Relaxed structures from a DFT study of a Si vacancy near the interface of pseudomorphic Si0.5Ge0.5 on Si(001)

They can include metastable forms and reference structures, such as a clean host or a free molecule. Learned potentials proposed many of the starting structures, and made any amorphous part.

A periodic cell (Ge60Si179, charge +2), relaxed in r2SCAN:
239
Lattice="12.174 0 0 0 12.174 0 0 0 33.1968" pbc="T T T"
Ge 7.902 0.596 0.696
Si 11.582 1.818 0.681
Si 3.038 3.023 0.734
Si 6.667 4.266 0.676
Ge 10.337 5.472 0.673
Ge 1.826 6.671 0.721
Si 5.457 7.965 0.693
Ge 9.109 9.163 0.706
Ge 0.62 10.31 0.704
Si 4.26 11.572 0.73
Ge 0.016 0.02 2.115
Si 3.644 1.208 2.115
Ge 7.241 2.453 2.111
Ge 10.988 3.629 2.103
Si 2.406 4.817 2.115
Ge 6.066 6.109 2.057
Ge 9.776 7.318 2.132
Si 1.218 8.497 2.127
Si 4.883 9.762 2.1
Si 8.471 10.962 2.13
Si 1.854 0.612 3.516
Si 5.436 1.791 3.52
Ge 9.119 3.041 3.522
Si 0.619 4.256 3.523
Ge 4.223 5.474 3.503
Ge 7.891 6.728 3.528
Si 11.627 7.878 3.521
Ge 3.048 9.147 3.511
Si 6.673 10.362 3.514
Ge 10.309 11.555 3.51
Ge 1.214 2.426 4.943
Ge 4.853 3.618 4.945
Si 0.013 6.063 4.891
Si 3.636 7.303 4.902
Si 7.275 8.56 4.898
Ge 10.981 9.7 4.908
Si 2.456 11.002 4.906
Si 6.071 12.172 4.903
Ge 9.715 1.212 4.991
Ge 8.486 4.87 4.964
Si 7.842 0.614 6.327
Ge 10.384 5.473 6.347
Ge 1.835 6.656 6.312
Ge 5.464 7.9 6.29
Ge 9.112 9.084 6.323
Ge 0.634 10.417 6.333
Si 4.256 11.594 6.278
Si 11.567 1.812 6.373
Si 3.027 3.053 6.364
Si 6.679 4.215 6.355
Ge 3.648 1.214 7.743
Si 7.256 2.411 7.721
Si 10.982 3.623 7.727
Si 2.451 4.846 7.75
Ge 1.192 8.52 7.732
Ge 4.841 9.774 7.697
Ge 8.54 10.985 7.72
Si 12.172 0.037 7.784
Ge 6.07 6.046 7.752
Si 9.708 7.271 7.758
Si 5.475 1.858 9.144
Ge 9.125 3.008 9.083
Si 7.909 6.683 9.124
Ge 6.692 10.362 9.142
Si 10.371 11.543 9.137
Si 1.812 0.619 9.158
Ge 0.617 4.235 9.161
Si 4.236 5.437 9.15
Ge 11.519 7.897 9.176
Ge 3.024 9.149 9.171
Si 4.824 3.634 10.54
Ge 8.504 4.86 10.524
Si 10.906 9.747 10.547
Si 2.395 10.994 10.53
Ge 6.102 0.056 10.569
Ge 9.737 1.174 10.556
Si 1.258 2.413 10.576
Si 0.02 6.075 10.564
Ge 3.649 7.26 10.573
Ge 7.303 8.492 10.557
Ge 10.356 5.485 11.949
Si 9.116 9.176 11.95
Ge 0.577 10.362 11.926
Ge 4.21 11.594 11.94
Si 7.926 0.613 12.002
Ge 11.606 1.795 11.978
Si 3.047 3.043 11.965
Ge 6.655 4.204 11.96
Si 1.815 6.631 11.961
Si 5.481 7.88 11.955
Ge 1.201 8.48 13.326
Ge 4.877 9.72 13.331
Si 8.555 10.976 13.347
Si 3.644 1.241 13.356
Si 7.323 2.405 13.39
Ge 10.95 3.647 13.406
Si 2.426 4.847 13.368
Ge 6.047 6.077 13.404
Ge 9.671 7.344 13.371
Si 12.165 12.133 13.4
Ge 1.844 0.6 14.763
Ge 5.461 1.807 14.79
Si 9.091 3.064 14.773
Si 0.63 4.261 14.754
Si 4.219 5.445 14.788
Si 7.878 6.663 14.794
Ge 11.534 7.94 14.794
Ge 3.051 9.068 14.775
Ge 6.726 10.376 14.755
Si 10.347 11.553 14.752
Ge 9.721 1.221 16.148
Ge 1.214 2.449 16.193
Si 4.857 3.662 16.18
Si 8.505 4.873 16.165
Ge -0.001 6.057 16.179
Si 3.646 7.259 16.201
Ge 7.277 8.519 16.217
Si 10.934 9.78 16.174
Ge 2.479 10.909 16.245
Si 6.075 12.133 16.23
Si 6.677 4.293 17.522
Si 7.884 0.621 17.552
Si 11.544 1.827 17.57
Si 3.079 3.016 17.559
Si 10.316 5.46 17.552
Si 1.842 6.665 17.564
Si 5.405 7.941 17.587
Si 9.144 9.147 17.564
Si 0.572 10.345 17.561
Si 4.334 11.453 17.666
Si 3.668 1.161 18.934
Si 7.28 2.463 18.905
Si 10.935 3.65 18.921
Si 2.448 4.839 18.929
Si 6.074 6.128 18.924
Si 9.76 7.312 18.901
Si 1.252 8.521 18.887
Si 8.459 10.959 18.902
Si 12.141 12.168 18.917
Si 3.083 9.143 20.234
Si 6.608 10.367 20.235
Si 1.804 0.61 20.27
Si 5.471 1.844 20.281
Si 9.108 3.052 20.274
Si 0.602 4.254 20.269
Si 4.267 5.471 20.282
Si 7.923 6.713 20.265
Si 11.589 7.912 20.278
Si 10.305 11.567 20.281
Si 6.058 0.004 21.62
Si 9.715 1.223 21.633
Si 1.206 2.437 21.635
Si 8.516 4.882 21.631
Si 0.009 6.086 21.63
Si 3.685 7.324 21.605
Si 7.258 8.543 21.589
Si 10.948 9.741 21.616
Si 2.463 10.962 21.601
Si 4.866 3.658 21.651
Si 7.905 0.601 22.992
Si 11.553 1.828 22.989
Si 3.033 3.048 22.994
Si 6.696 4.27 22.999
Si 10.345 5.484 22.989
Si 1.827 6.718 22.976
Si 5.48 7.92 22.999
Si 9.11 9.146 22.971
Si 0.61 10.34 22.972
Si 4.253 11.576 23.002
Si 0.001 0.002 24.338
Si 2.44 4.885 24.343
Si 9.723 7.312 24.337
Si 1.216 8.53 24.346
Si 3.641 1.228 24.358
Si 7.292 2.435 24.35
Si 10.95 3.657 24.351
Si 6.085 6.091 24.359
Si 4.864 9.746 24.354
Si 8.511 10.955 24.351
Si 1.817 0.616 25.712
Si 5.472 1.829 25.715
Si 9.127 3.04 25.71
Si 0.604 4.278 25.703
Si 4.257 5.484 25.715
Si 7.91 6.699 25.716
Si 11.551 7.925 25.703
Si 3.038 9.137 25.713
Si 6.688 10.348 25.717
Si 10.348 11.563 25.706
Si 6.081 0.002 27.073
Si 9.737 1.217 27.072
Si 1.213 2.449 27.067
Si 4.865 3.655 27.074
Si 8.515 4.867 27.073
Si 12.163 6.097 27.069
Si 3.642 7.309 27.072
Si 7.298 8.523 27.077
Si 10.949 9.744 27.075
Si 2.428 10.964 27.071
Si 7.907 0.609 28.433
Si 11.566 1.833 28.431
Si 3.04 3.05 28.433
Si 6.691 4.258 28.438
Si 10.341 5.478 28.433
Si 1.816 6.705 28.434
Si 5.469 7.909 28.431
Si 9.121 9.135 28.439
Si 0.606 10.355 28.432
Si 4.254 11.569 28.433
Si 0.006 0.008 29.794
Si 3.644 1.221 29.794
Si 7.295 2.43 29.801
Si 10.953 3.654 29.797
Si 2.43 4.877 29.794
Si 6.073 6.084 29.795
Si 9.723 7.304 29.795
Si 1.21 8.534 29.796
Si 4.861 9.737 29.785
Si 8.514 10.963 29.8
Si 11.554 7.918 31.145
Si 10.351 11.576 31.147
Si 1.832 0.608 31.168
Si 5.462 1.829 31.164
Si 9.126 3.038 31.156
Si 0.614 4.255 31.155
Si 4.252 5.481 31.168
Si 7.893 6.696 31.157
Si 3.043 9.134 31.156
Si 6.679 10.35 31.151
Si 9.76 1.222 32.52
Si 1.229 2.435 32.532
Si 4.839 3.648 32.536
Si 8.479 4.856 32.505
Si -0.001 6.091 32.488
Si 3.661 7.319 32.522
Si 7.272 8.524 32.513
Si 10.948 9.748 32.498
Si 2.465 10.958 32.529
Si 6.049 12.165 32.515

A periodic cell (Ge60Si179, net moment 2 μB), relaxed in r2SCAN:
239
Lattice="12.174 0 0 0 12.174 0 0 0 33.1968" pbc="T T T"
Ge 7.914 0.605 0.696
Si 11.594 1.828 0.68
Si 3.047 3.032 0.735
Si 6.676 4.275 0.678
Ge 10.349 5.481 0.674
Ge 1.838 6.68 0.722
Si 5.469 7.973 0.696
Ge 9.123 9.171 0.708
Ge 0.635 10.323 0.704
Si 4.272 11.582 0.73
Ge 0.025 0.028 2.117
Si 3.652 1.214 2.119
Ge 7.25 2.459 2.115
Ge 10.996 3.635 2.106
Si 2.414 4.824 2.119
Ge 6.074 6.115 2.062
Ge 9.786 7.323 2.137
Si 1.229 8.505 2.13
Si 4.893 9.769 2.103
Si 8.481 10.968 2.132
Si 1.862 0.615 3.523
Si 5.444 1.794 3.525
Ge 9.126 3.044 3.528
Si 0.626 4.26 3.528
Ge 4.229 5.477 3.509
Ge 7.9 6.731 3.535
Si 11.636 7.882 3.525
Ge 3.057 9.15 3.517
Si 6.682 10.364 3.518
Ge 10.319 11.558 3.514
Si 0.021 6.064 4.897
Si 3.643 7.304 4.912
Si 7.282 8.561 4.906
Ge 10.988 9.7 4.914
Si 2.461 11.001 4.915
Si 6.076 12.171 4.908
Ge 9.721 1.211 4.997
Ge 1.22 2.427 4.951
Ge 4.858 3.618 4.952
Ge 8.493 4.872 4.973
Si 7.846 0.611 6.334
Ge 1.84 6.654 6.324
Ge 5.47 7.898 6.3
Ge 9.118 9.083 6.332
Ge 0.639 10.408 6.345
Si 4.261 11.591 6.287
Si 11.572 1.809 6.382
Si 3.032 3.05 6.374
Si 6.682 4.215 6.363
Ge 10.391 5.471 6.357
Si 7.258 2.406 7.725
Si 10.986 3.617 7.736
Ge 4.842 9.769 7.711
Ge 8.541 10.979 7.73
Si 0 0.028 7.792
Ge 3.649 1.207 7.754
Si 2.456 4.84 7.76
Ge 6.074 6.043 7.765
Si 9.712 7.269 7.768
Ge 1.193 8.51 7.752
Ge 9.123 3.002 9.089
Si 7.915 6.678 9.136
Si 10.373 11.534 9.148
Si 1.811 0.605 9.171
Si 5.479 1.851 9.153
Ge 0.623 4.223 9.172
Si 4.239 5.431 9.165
Ge 11.516 7.882 9.199
Ge 3.025 9.14 9.191
Ge 6.692 10.355 9.157
Si 4.83 3.622 10.547
Ge 8.507 4.851 10.531
Ge 6.099 0.046 10.583
Ge 9.727 1.165 10.56
Si 1.256 2.396 10.586
Si 0.019 6.05 10.585
Ge 3.646 7.25 10.594
Ge 7.303 8.482 10.573
Si 10.904 9.737 10.563
Si 2.391 10.984 10.551
Si 7.926 0.595 12.017
Ge 11.591 1.782 11.984
Si 3.049 3.021 11.968
Ge 6.663 4.197 11.97
Ge 10.356 5.451 11.975
Si 1.806 6.62 11.984
Si 5.481 7.865 11.977
Si 9.114 9.162 11.968
Ge 0.57 10.349 11.951
Ge 4.208 11.584 11.961
Ge 4.878 9.708 13.35
Si 3.644 1.232 13.371
Si 7.322 2.392 13.394
Ge 10.932 3.602 13.449
Si 2.424 4.819 13.364
Ge 6.05 6.056 13.416
Ge 9.682 7.317 13.373
Ge 1.196 8.47 13.358
Si 8.544 10.956 13.37
Si 12.139 12.132 13.409
Ge 1.817 0.595 14.753
Ge 5.481 1.797 14.801
Si 9.07 2.989 14.835
Si 0.628 4.243 14.764
Si 4.204 5.422 14.791
Si 7.901 6.636 14.795
Ge 11.515 7.933 14.828
Ge 3.05 9.06 14.799
Ge 6.724 10.35 14.787
Si 10.33 11.532 14.785
Ge 1.2 2.438 16.202
Si 4.855 3.645 16.182
Si 8.508 4.831 16.171
Ge 0.012 6.044 16.186
Si 3.646 7.224 16.185
Ge 7.314 8.463 16.202
Si 10.905 9.771 16.225
Ge 2.428 10.928 16.213
Si 6.076 12.138 16.231
Ge 9.661 1.122 16.261
Si 6.688 4.233 17.54
Si 10.333 5.417 17.544
Si 11.532 1.797 17.591
Si 3.065 3.033 17.576
Si 1.845 6.682 17.578
Si 5.446 7.869 17.558
Si 9.112 9.117 17.634
Si 0.562 10.337 17.578
Si 4.28 11.536 17.599
Si 7.819 0.436 17.736
Si 3.647 1.2 18.933
Si 7.285 2.404 18.926
Si 10.943 3.63 18.934
Si 2.449 4.859 18.933
Si 6.101 6.064 18.913
Si 9.776 7.256 18.892
Si 1.219 8.517 18.915
Si 4.884 9.694 18.911
Si 12.128 12.151 18.941
Si 8.348 10.718 19.214
Si 7.925 6.755 20.243
Si 1.802 0.605 20.284
Si 5.467 1.829 20.297
Si 9.107 3.056 20.283
Si 0.609 4.26 20.277
Si 4.275 5.488 20.282
Si 11.574 7.908 20.278
Si 3.053 9.148 20.263
Si 10.289 11.538 20.315
Si 7.399 8.791 21.349
Si 6.113 0.03 21.648
Si 9.735 1.233 21.649
Si 1.221 2.443 21.64
Si 4.875 3.67 21.648
Si 8.525 4.917 21.625
Si 0.027 6.096 21.637
Si 3.683 7.338 21.618
Si 2.458 10.97 21.634
Si 11.005 9.748 21.653
Si 5.572 8.068 22.828
Si 9.128 9.179 22.936
Si 7.916 0.64 23.005
Si 11.568 1.845 22.997
Si 3.048 3.065 22.996
Si 6.709 4.303 22.986
Si 10.36 5.503 22.985
Si 1.858 6.721 22.989
Si 0.646 10.367 23.004
Si 4.285 11.595 22.98
Si 3.665 1.244 24.349
Si 6.127 6.198 24.261
Si 9.734 7.343 24.318
Si 4.899 9.769 24.319
Si 8.537 10.98 24.345
Si 0.012 0.02 24.356
Si 7.317 2.478 24.358
Si 10.967 3.678 24.353
Si 2.452 4.898 24.35
Si 1.24 8.539 24.355
Si 1.838 0.637 25.711
Si 5.491 1.857 25.706
Si 9.145 3.073 25.718
Si 0.621 4.293 25.71
Si 4.301 5.546 25.657
Si 7.923 6.733 25.69
Si 11.566 7.947 25.693
Si 3.075 9.152 25.694
Si 6.71 10.374 25.701
Si 10.358 11.587 25.713
Si 4.894 3.705 27.04
Si 6.099 0.025 27.064
Si 9.751 1.241 27.075
Si 1.23 2.467 27.069
Si 8.528 4.903 27.065
Si 0 6.12 27.064
Si 3.668 7.33 27.059
Si 7.314 8.548 27.066
Si 10.966 9.762 27.073
Si 2.455 10.979 27.057
Si 7.92 0.629 28.431
Si 11.581 1.85 28.433
Si 3.066 3.086 28.412
Si 6.707 4.283 28.429
Si 10.354 5.504 28.431
Si 1.836 6.725 28.421
Si 5.489 7.929 28.425
Si 9.136 9.152 28.434
Si 0.629 10.371 28.421
Si 4.274 11.589 28.425
Si 0.024 0.021 29.79
Si 3.664 1.249 29.778
Si 7.306 2.45 29.796
Si 10.965 3.673 29.794
Si 2.446 4.898 29.787
Si 6.089 6.103 29.793
Si 9.738 7.323 29.797
Si 1.23 8.55 29.789
Si 4.878 9.755 29.781
Si 8.528 10.979 29.797
Si 0.627 4.272 31.15
Si 11.572 7.934 31.143
Si 10.367 11.588 31.145
Si 1.85 0.628 31.158
Si 5.474 1.845 31.161
Si 9.138 3.054 31.153
Si 4.266 5.497 31.165
Si 7.907 6.71 31.158
Si 3.059 9.149 31.153
Si 6.693 10.364 31.15
Si 6.061 0.005 32.513
Si 9.772 1.234 32.517
Si 1.241 2.449 32.529
Si 4.85 3.662 32.536
Si 8.491 4.867 32.507
Si 0.012 6.104 32.487
Si 3.674 7.332 32.522
Si 7.284 8.536 32.515
Si 10.963 9.759 32.498
Si 2.48 10.975 32.523

A periodic cell (Ge60Si179), relaxed in r2SCAN:
239
Lattice="12.174 0 0 0 12.174 0 0 0 33.1968" pbc="T T T"
Ge 7.912 0.599 0.69
Si 11.591 1.823 0.673
Si 3.045 3.026 0.727
Si 6.675 4.268 0.665
Ge 10.346 5.474 0.664
Ge 1.833 6.672 0.713
Si 5.465 7.966 0.687
Ge 9.117 9.164 0.702
Ge 0.629 10.314 0.7
Si 4.269 11.575 0.725
Ge 0.025 0.025 2.113
Si 3.653 1.212 2.114
Ge 7.25 2.457 2.108
Ge 10.996 3.632 2.101
Si 2.415 4.819 2.113
Ge 6.077 6.11 2.054
Ge 9.786 7.318 2.131
Si 1.229 8.498 2.125
Si 4.893 9.764 2.098
Si 8.482 10.965 2.128
Si 1.863 0.617 3.519
Si 5.446 1.795 3.522
Ge 9.126 3.047 3.525
Si 0.627 4.261 3.524
Ge 4.232 5.476 3.504
Ge 7.9 6.731 3.531
Si 11.636 7.881 3.522
Ge 3.058 9.15 3.513
Si 6.683 10.365 3.515
Ge 10.319 11.56 3.512
Si 6.082 0.001 4.907
Si 0.023 6.066 4.896
Si 3.648 7.305 4.909
Si 7.286 8.564 4.904
Ge 10.992 9.703 4.912
Si 2.467 11.006 4.911
Ge 9.725 1.216 4.997
Ge 1.224 2.431 4.95
Ge 4.864 3.621 4.953
Ge 8.495 4.875 4.974
Si 7.851 0.62 6.338
Ge 1.844 6.66 6.322
Ge 5.474 7.904 6.3
Ge 9.121 9.091 6.331
Ge 0.645 10.42 6.341
Si 4.267 11.599 6.287
Si 11.576 1.82 6.384
Si 3.037 3.058 6.376
Si 6.686 4.222 6.37
Ge 10.394 5.479 6.359
Si 7.269 2.416 7.736
Si 10.993 3.629 7.742
Ge 1.202 8.524 7.746
Ge 4.852 9.779 7.711
Ge 8.551 10.99 7.734
Si 0.01 0.041 7.793
Ge 3.66 1.218 7.758
Si 2.462 4.85 7.764
Ge 6.077 6.054 7.771
Si 9.718 7.28 7.77
Ge 9.137 3.014 9.105
Si 7.92 6.692 9.141
Si 1.822 0.62 9.175
Si 5.488 1.867 9.163
Ge 0.63 4.24 9.18
Si 4.239 5.447 9.176
Ge 11.526 7.905 9.194
Ge 3.033 9.153 9.189
Ge 6.701 10.369 9.16
Si 10.385 11.55 9.152
Ge 8.514 4.871 10.542
Ge 6.112 0.062 10.59
Ge 9.753 1.176 10.578
Si 1.27 2.412 10.594
Si 4.837 3.642 10.56
Si 0.033 6.082 10.583
Ge 3.649 7.272 10.607
Ge 7.313 8.5 10.579
Si 10.918 9.757 10.569
Si 2.405 10.997 10.552
Si 7.941 0.615 12.026
Ge 11.624 1.788 12.01
Si 3.055 3.045 11.983
Ge 6.669 4.221 11.986
Ge 10.372 5.494 11.97
Si 1.805 6.655 12.004
Si 5.489 7.888 11.984
Si 9.126 9.189 11.972
Ge 0.588 10.366 11.959
Ge 4.219 11.599 11.965
Si 3.652 1.245 13.376
Si 7.332 2.411 13.403
Ge 10.963 3.646 13.424
Si 2.433 4.854 13.377
Ge 6.063 6.09 13.435
Ge 9.693 7.353 13.384
Ge 1.19 8.504 13.397
Ge 4.89 9.728 13.363
Si 8.56 10.979 13.381
Si 0.013 12.131 13.445
Ge 1.876 0.579 14.814
Ge 5.481 1.799 14.803
Si 9.101 3.062 14.794
Si 0.639 4.273 14.771
Si 4.216 5.451 14.807
Si 7.912 6.694 14.814
Ge 3.069 9.077 14.824
Ge 6.736 10.377 14.8
Si 10.353 11.555 14.794
Ge 11.495 7.983 14.875
Ge 9.733 1.222 16.184
Ge 1.234 2.463 16.2
Si 4.862 3.654 16.169
Si 8.523 4.88 16.159
Ge 0.001 6.072 16.199
Si 3.651 7.245 16.216
Ge 7.314 8.512 16.247
Si 10.865 9.824 16.301
Ge 2.526 10.91 16.314
Si 6.093 12.156 16.252
Si 6.694 4.269 17.497
Si 7.894 0.62 17.606
Si 11.563 1.849 17.58
Si 3.096 3.023 17.578
Si 10.309 5.491 17.564
Si 1.842 6.679 17.586
Si 5.454 7.873 17.602
Si 0.583 10.354 17.601
Si 9.018 9.26 17.756
Si 4.429 11.45 17.761
Si 12.17 0.024 18.931
Si 3.703 1.186 18.941
Si 7.306 2.489 18.882
Si 10.943 3.676 18.926
Si 2.45 4.844 18.931
Si 6.084 6.034 18.893
Si 9.714 7.335 18.928
Si 1.216 8.51 18.924
Si 5.09 9.563 19.195
Si 8.299 11.123 19.209
Si 1.845 0.604 20.279
Si 5.532 1.832 20.269
Si 9.121 3.069 20.275
Si 0.609 4.261 20.278
Si 4.269 5.454 20.283
Si 7.872 6.703 20.254
Si 11.556 7.917 20.282
Si 3.057 9.089 20.288
Si 10.329 11.623 20.295
Si 7.041 8.614 21.35
Si 6.36 12.091 21.36
Si 1.242 2.438 21.63
Si 4.892 3.641 21.643
Si 8.505 4.891 21.632
Si 12.156 6.085 21.634
Si 10.926 9.763 21.611
Si 2.468 10.939 21.616
Si 9.783 1.274 21.66
Si 3.607 7.259 21.653
Si 8.968 9.184 22.809
Si 4.428 11.521 22.81
Si 5.456 7.901 22.944
Si 7.94 0.629 22.954
Si 11.601 1.86 23.006
Si 3.067 3.033 22.985
Si 6.701 4.267 22.994
Si 10.326 5.495 22.983
Si 1.795 6.669 23.006
Si 0.608 10.352 22.969
Si 3.736 1.165 24.25
Si 9.659 7.365 24.249
Si 0.013 0.003 24.336
Si 7.31 2.437 24.333
Si 6.087 6.097 24.331
Si 1.204 8.527 24.334
Si 4.885 9.743 24.292
Si 8.511 10.959 24.297
Si 10.961 3.677 24.354
Si 2.435 4.852 24.354
Si 1.881 0.594 25.645
Si 11.512 7.94 25.648
Si 5.488 1.818 25.682
Si 9.137 3.041 25.697
Si 0.61 4.269 25.714
Si 4.261 5.485 25.694
Si 7.909 6.71 25.684
Si 3.049 9.146 25.668
Si 6.697 10.349 25.676
Si 10.344 11.558 25.675
Si 1.246 2.421 27.031
Si 4.875 3.649 27.045
Si 8.523 4.875 27.047
Si 12.149 6.115 27.035
Si 3.65 7.32 27.04
Si 2.446 10.96 27.043
Si 6.092 12.169 27.049
Si 9.742 1.208 27.05
Si 7.301 8.53 27.052
Si 10.948 9.745 27.053
Si 7.913 0.606 28.416
Si 11.586 1.813 28.398
Si 3.051 3.048 28.412
Si 6.698 4.258 28.413
Si 10.346 5.481 28.415
Si 1.814 6.721 28.399
Si 5.474 7.914 28.41
Si 9.124 9.136 28.421
Si 0.614 10.356 28.403
Si 4.265 11.568 28.413
Si 0.016 0.001 29.779
Si 3.656 1.221 29.778
Si 7.304 2.431 29.782
Si 10.971 3.646 29.765
Si 2.433 4.885 29.762
Si 6.079 6.085 29.773
Si 9.729 7.305 29.781
Si 1.219 8.54 29.777
Si 4.87 9.739 29.772
Si 8.521 10.962 29.788
Si 9.141 3.037 31.133
Si 0.622 4.257 31.134
Si 4.255 5.484 31.147
Si 7.898 6.696 31.143
Si 11.562 7.922 31.131
Si 3.05 9.137 31.144
Si 6.686 10.351 31.142
Si 10.36 11.574 31.136
Si 1.841 0.608 31.154
Si 5.471 1.831 31.151
Si 9.77 1.223 32.508
Si 1.238 2.438 32.519
Si 4.846 3.652 32.523
Si 8.491 4.854 32.489
Si 0.008 6.092 32.474
Si 3.669 7.32 32.511
Si 7.279 8.524 32.505
Si 10.958 9.747 32.491
Si 2.474 10.961 32.521
Si 6.059 12.168 32.507
